Relaxed structures from a DFT study of C on Se's site in free-standing monolayer WSe2 (2H) under 4% biaxial tension

They can include metastable forms and reference structures, such as a clean host or a free molecule. Learned potentials proposed many of the starting structures, and made any amorphous part.

A slab (CSe71W36, charge -1, net moment 1 μB), relaxed in HSE06:
108
Lattice="20.5122 0 0 -10.2561 17.7641 0 0 0 19" pbc="T T F"
Se -0.001 1.974 7.743
Se 3.415 1.974 7.988
Se 6.837 1.971 8.015
Se 10.257 1.973 8.025
Se 13.676 1.971 8.015
Se 17.097 1.972 7.985
Se -1.706 4.932 7.985
Se 1.708 4.932 7.987
Se 5.128 4.934 8.009
Se 8.547 4.932 8.025
Se 11.967 4.932 8.025
Se 15.386 4.933 8.009
Se -3.416 7.896 8.015
Se 0 7.901 8.004
Se 3.417 7.897 8.015
Se 6.836 7.896 8.025
Se 10.257 7.895 8.028
Se 13.677 7.895 8.025
Se -5.127 10.856 8.025
Se -1.709 10.857 8.022
Se 1.709 10.857 8.023
Se 5.127 10.856 8.025
Se 8.545 10.857 8.025
Se 11.967 10.857 8.025
Se -6.835 13.818 8.015
Se -3.418 13.816 8.023
Se 0 13.816 8.024
Se 3.417 13.816 8.023
Se 6.835 13.817 8.015
Se 10.256 13.817 8.009
Se -8.549 16.781 7.987
Se -5.124 16.775 8.004
Se -1.709 16.776 8.023
Se 1.708 16.776 8.022
Se 5.123 16.774 8.004
Se 8.548 16.78 7.987
W 3.413 0.003 9.605
W 6.831 -0.001 9.632
W 10.256 -0.001 9.64
W 13.681 -0.002 9.632
W 17.098 0.003 9.604
W -0.001 0.14 9.554
W -1.591 2.892 9.55
W 1.587 2.891 9.555
W 5.118 2.961 9.617
W 8.542 2.956 9.639
W 11.971 2.956 9.639
W 15.397 2.959 9.616
W -3.412 5.911 9.616
W 0 5.916 9.604
W 3.415 5.913 9.617
W 6.832 5.918 9.636
W 10.257 5.919 9.642
W 13.681 5.918 9.636
W -5.122 8.879 9.639
W -1.705 8.877 9.632
W 1.706 8.877 9.632
W 5.122 8.88 9.639
W 8.545 8.883 9.642
W 11.968 8.883 9.642
W -6.836 11.849 9.639
W -3.418 11.843 9.64
W 0 11.842 9.639
W 3.418 11.843 9.64
W 6.836 11.849 9.639
W 10.256 11.849 9.636
W -8.552 14.812 9.616
W -5.13 14.809 9.632
W -1.71 14.803 9.639
W 1.71 14.804 9.639
W 5.131 14.809 9.632
W 8.552 14.811 9.616
C -0.002 1.975 10.462
Se 3.342 1.981 11.205
Se 6.816 1.972 11.247
Se 13.697 1.972 11.247
Se 17.173 1.979 11.204
Se -1.675 4.863 11.204
Se 1.676 4.865 11.204
Se 5.11 4.924 11.241
Se 15.404 4.923 11.24
Se -3.406 7.876 11.247
Se 0 7.872 11.241
Se 3.407 7.877 11.247
Se -6.847 13.836 11.247
Se 6.847 13.835 11.247
Se 10.256 13.838 11.241
Se -8.592 16.841 11.205
Se -5.148 16.789 11.242
Se 5.148 16.788 11.241
Se 8.59 16.84 11.204
Se 10.257 1.973 11.255
Se 8.541 4.931 11.254
Se 11.972 4.931 11.254
Se 6.832 7.891 11.254
Se 10.257 7.895 11.257
Se 13.682 7.891 11.254
Se -1.708 10.849 11.253
Se 1.708 10.849 11.253
Se -5.127 10.856 11.255
Se 5.127 10.856 11.255
Se 8.547 10.863 11.254
Se 11.966 10.863 11.254
Se -3.424 13.821 11.253
Se 0 13.816 11.256
Se 3.424 13.821 11.253
Se -1.715 16.779 11.253
Se 1.716 16.779 11.253

A slab (CSe71W36), relaxed in rev-vdW-DF2:
108
Lattice="20.6193 0 0 -10.3097 17.8569 0 0 0 19" pbc="T T F"
Se 0.001 1.984 7.735
Se 3.45 1.976 7.95
Se 6.881 1.98 7.984
Se 10.31 1.985 7.993
Se 13.739 1.98 7.983
Se 17.17 1.976 7.95
Se -1.718 4.976 7.95
Se 1.718 4.976 7.95
Se 5.152 4.959 7.98
Se 8.591 4.96 7.993
Se 12.028 4.96 7.993
Se 15.467 4.959 7.98
Se -3.437 7.944 7.983
Se 3.437 7.945 7.983
Se 6.873 7.936 7.993
Se 10.31 7.936 7.997
Se 13.747 7.937 7.993
Se 0 7.956 7.969
Se -5.155 10.912 7.993
Se -1.719 10.918 7.988
Se 1.719 10.918 7.988
Se 5.155 10.912 7.992
Se 8.591 10.913 7.993
Se 12.028 10.913 7.993
Se -6.866 13.884 7.983
Se -3.432 13.885 7.988
Se 0 13.889 7.99
Se 3.432 13.885 7.988
Se 6.866 13.884 7.983
Se 10.31 13.891 7.98
Se -8.578 16.857 7.95
Se -5.138 16.855 7.969
Se -1.713 16.863 7.988
Se 1.713 16.863 7.988
Se 5.138 16.855 7.969
Se 8.578 16.857 7.95
W 0 0.087 9.533
W -1.642 2.932 9.533
W 1.643 2.932 9.533
W 10.31 0 9.626
W 5.144 2.965 9.601
W 8.589 2.974 9.627
W 12.031 2.974 9.626
W 15.476 2.965 9.601
W -3.422 5.948 9.601
W 3.421 5.948 9.601
W 6.866 5.948 9.624
W 13.753 5.949 9.624
W 0 5.959 9.589
W 10.31 5.951 9.63
W -5.152 8.927 9.626
W -1.716 8.93 9.618
W 1.716 8.93 9.618
W 5.151 8.927 9.626
W 8.59 8.929 9.63
W 12.029 8.929 9.63
W -6.873 11.908 9.626
W -3.436 11.905 9.626
W 0 11.905 9.625
W 3.436 11.905 9.626
W 6.873 11.908 9.626
W 10.31 11.912 9.623
W -8.587 14.896 9.601
W -5.152 14.882 9.618
W -1.717 14.88 9.625
W 1.718 14.88 9.625
W 5.152 14.882 9.618
W 8.587 14.896 9.601
W -6.868 17.853 9.589
W -3.437 17.854 9.618
W 3.437 17.854 9.618
W 6.867 17.854 9.589
C 0 1.984 10.319
Se 3.371 1.979 11.206
Se 17.249 1.98 11.206
Se -1.681 4.905 11.206
Se 1.681 4.906 11.206
Se 5.133 4.947 11.243
Se 15.486 4.948 11.243
Se 0 7.926 11.246
Se 10.309 13.914 11.243
Se -8.62 16.924 11.207
Se -5.164 16.87 11.246
Se 5.164 16.87 11.246
Se 8.62 16.924 11.206
Se 6.857 1.98 11.252
Se 10.31 1.984 11.262
Se 13.763 1.98 11.252
Se 8.585 4.958 11.262
Se 12.034 4.958 11.262
Se -3.425 7.924 11.252
Se 3.425 7.924 11.252
Se 6.868 7.932 11.262
Se 10.31 7.936 11.265
Se 13.752 7.932 11.262
Se -5.154 10.913 11.262
Se -1.717 10.91 11.259
Se 1.717 10.91 11.259
Se 5.154 10.913 11.262
Se 8.592 10.919 11.262
Se 12.027 10.919 11.262
Se -6.878 13.905 11.252
Se -3.438 13.891 11.259
Se 0 13.889 11.261
Se 3.438 13.891 11.259
Se 6.878 13.905 11.251
Se -1.721 16.865 11.259
Se 1.721 16.865 11.259

A slab (CSe71W36, charge -1, net moment 1 μB), relaxed in rev-vdW-DF2:
108
Lattice="20.6193 0 0 -10.3097 17.8569 0 0 0 19" pbc="T T F"
Se -0.001 1.984 7.715
Se 3.433 1.985 7.98
Se 6.874 1.98 8.006
Se 10.31 1.982 8.016
Se 13.746 1.98 8.006
Se 17.186 1.984 7.979
Se -1.716 4.957 7.979
Se 1.717 4.957 7.98
Se 5.154 4.96 8
Se 8.591 4.957 8.017
Se 12.029 4.957 8.017
Se 15.466 4.959 8
Se -3.433 7.939 8.006
Se 0 7.943 7.994
Se 3.433 7.939 8.006
Se 6.87 7.937 8.017
Se 10.31 7.936 8.019
Se 13.749 7.937 8.017
Se -5.153 10.913 8.015
Se -1.717 10.915 8.013
Se 1.718 10.915 8.014
Se 5.153 10.914 8.015
Se 8.589 10.915 8.017
Se 12.03 10.915 8.016
Se -6.869 13.89 8.006
Se -3.434 13.888 8.013
Se 0 13.889 8.014
Se 3.434 13.888 8.014
Se 6.869 13.89 8.006
Se 10.31 13.89 8
Se -8.593 16.868 7.979
Se -5.15 16.862 7.994
Se -1.717 16.863 8.014
Se 1.717 16.863 8.014
Se 5.149 16.862 7.994
Se 8.593 16.868 7.98
W 3.433 0.002 9.614
W 10.31 -0.001 9.649
W 17.186 0.002 9.614
W 0 0.147 9.564
W -1.592 2.903 9.563
W 1.59 2.903 9.564
W 5.146 2.975 9.626
W 8.587 2.97 9.648
W 12.033 2.97 9.649
W 15.474 2.975 9.626
W -3.43 5.945 9.626
W 0 5.949 9.614
W 3.432 5.946 9.626
W 6.866 5.948 9.645
W 13.754 5.948 9.645
W -5.147 8.927 9.648
W -1.713 8.925 9.642
W 1.713 8.924 9.642
W 5.147 8.928 9.648
W -6.87 11.912 9.648
W -3.435 11.905 9.649
W 0 11.905 9.649
W 3.436 11.905 9.649
W 6.87 11.912 9.648
W 10.31 11.913 9.645
W -8.595 14.889 9.625
W -5.156 14.887 9.641
W -1.718 14.88 9.649
W 1.718 14.88 9.649
W 5.156 14.887 9.642
W 8.595 14.889 9.626
W -3.443 17.855 9.642
W 3.443 17.854 9.642
W 10.31 5.95 9.651
W 8.59 8.93 9.651
W 12.03 8.93 9.651
C -0.001 1.984 10.47
Se 3.359 1.991 11.23
Se 17.261 1.99 11.23
Se -1.684 4.889 11.23
Se 1.686 4.89 11.23
Se -8.636 16.929 11.23
Se 8.636 16.929 11.23
Se 6.852 1.981 11.275
Se 10.31 1.982 11.284
Se 13.768 1.981 11.275
Se 5.136 4.949 11.268
Se 15.484 4.949 11.268
Se 8.585 4.956 11.281
Se 12.035 4.956 11.282
Se -3.423 7.919 11.275
Se 0 7.915 11.27
Se 3.424 7.92 11.275
Se 6.866 7.933 11.281
Se 10.31 7.936 11.285
Se 13.753 7.933 11.281
Se -5.153 10.913 11.283
Se -1.717 10.907 11.281
Se 1.717 10.907 11.281
Se 5.153 10.914 11.284
Se 8.591 10.92 11.281
Se 12.028 10.92 11.281
Se -6.881 13.908 11.275
Se -3.441 13.893 11.281
Se 0 13.889 11.284
Se 3.441 13.893 11.281
Se 6.881 13.908 11.275
Se 10.31 13.911 11.268
Se -5.174 16.876 11.27
Se -1.724 16.866 11.281
Se 1.724 16.866 11.281
Se 5.173 16.876 11.27

A slab (CSe71W36, charge -2), relaxed in rev-vdW-DF2:
108
Lattice="20.6193 0 0 -10.3097 17.8569 0 0 0 19" pbc="T T F"
Se 0.001 1.983 7.699
Se 3.423 1.998 8.002
Se 6.872 1.979 8.02
Se 10.31 1.979 8.03
Se 13.748 1.979 8.02
Se 17.197 1.998 8.002
Se -1.723 4.941 8.002
Se 1.723 4.941 8.002
Se 5.161 4.963 8.012
Se 8.592 4.955 8.032
Se 12.027 4.955 8.032
Se 15.459 4.964 8.012
Se -3.431 7.937 8.02
Se 0 7.925 8.015
Se 3.431 7.938 8.02
Se 6.869 7.94 8.032
Se 10.31 7.937 8.033
Se 13.751 7.94 8.032
Se -5.15 10.915 8.03
Se -1.716 10.911 8.032
Se 1.716 10.911 8.032
Se 5.15 10.915 8.031
Se 8.587 10.915 8.032
Se 12.033 10.915 8.032
Se -6.869 13.893 8.019
Se -3.436 13.891 8.031
Se 0 13.888 8.032
Se 3.437 13.892 8.032
Se 6.869 13.894 8.02
Se 10.31 13.883 8.012
Se -8.609 16.871 8.001
Se -5.163 16.87 8.014
Se -1.72 16.863 8.032
Se 1.721 16.863 8.032
Se 5.164 16.871 8.014
Se 8.61 16.871 8.001
W 3.421 0.01 9.632
W 17.2 0.01 9.632
W 0.001 0.192 9.589
W -1.549 2.879 9.591
W 1.551 2.879 9.59
W 5.159 2.988 9.643
W 15.46 2.989 9.643
W 0 5.932 9.632
W 3.449 5.949 9.643
W 17.17 5.95 9.643
W 8.6 14.873 9.643
W 12.02 14.873 9.642
W 6.862 -0.001 9.658
W 13.758 -0.001 9.658
W 8.587 2.965 9.663
W 12.033 2.965 9.663
W 6.869 5.95 9.659
W 10.31 5.949 9.665
W 13.751 5.95 9.659
W -5.143 8.93 9.663
W -1.712 8.919 9.658
W 1.712 8.919 9.658
W 5.143 8.93 9.663
W 8.589 8.93 9.665
W 12.03 8.93 9.665
W -6.866 11.914 9.663
W -3.435 11.906 9.665
W 0 11.905 9.666
W 3.434 11.906 9.665
W 6.867 11.915 9.663
W 10.31 11.91 9.659
W -5.159 14.891 9.658
W -1.718 14.88 9.666
W 1.718 14.88 9.666
W 5.16 14.892 9.658
W 0 17.854 9.665
C 0.001 1.983 10.554
Se 3.355 2.007 11.246
Se 17.265 2.008 11.246
Se -1.698 4.877 11.246
Se 1.698 4.877 11.247
Se -8.651 16.924 11.247
Se 8.653 16.925 11.247
Se 6.852 1.982 11.293
Se 10.31 1.98 11.298
Se 13.768 1.982 11.293
Se 5.145 4.954 11.286
Se 8.586 4.954 11.294
Se 12.033 4.955 11.294
Se 15.475 4.954 11.286
Se -3.424 7.919 11.293
Se 0 7.899 11.285
Se 3.424 7.919 11.293
Se 6.866 7.935 11.294
Se 10.31 7.937 11.297
Se 13.754 7.935 11.294
Se -5.152 10.914 11.298
Se -1.716 10.903 11.295
Se 1.716 10.903 11.296
Se 5.152 10.914 11.298
Se 8.589 10.92 11.294
Se 12.03 10.92 11.294
Se -6.882 13.908 11.292
Se -3.443 13.895 11.295
Se 0 13.889 11.301
Se 3.443 13.895 11.296
Se 6.882 13.909 11.292
Se 10.31 13.902 11.285
Se -5.186 16.883 11.285
Se -1.727 16.867 11.295
Se 1.727 16.867 11.295
Se 5.187 16.884 11.285
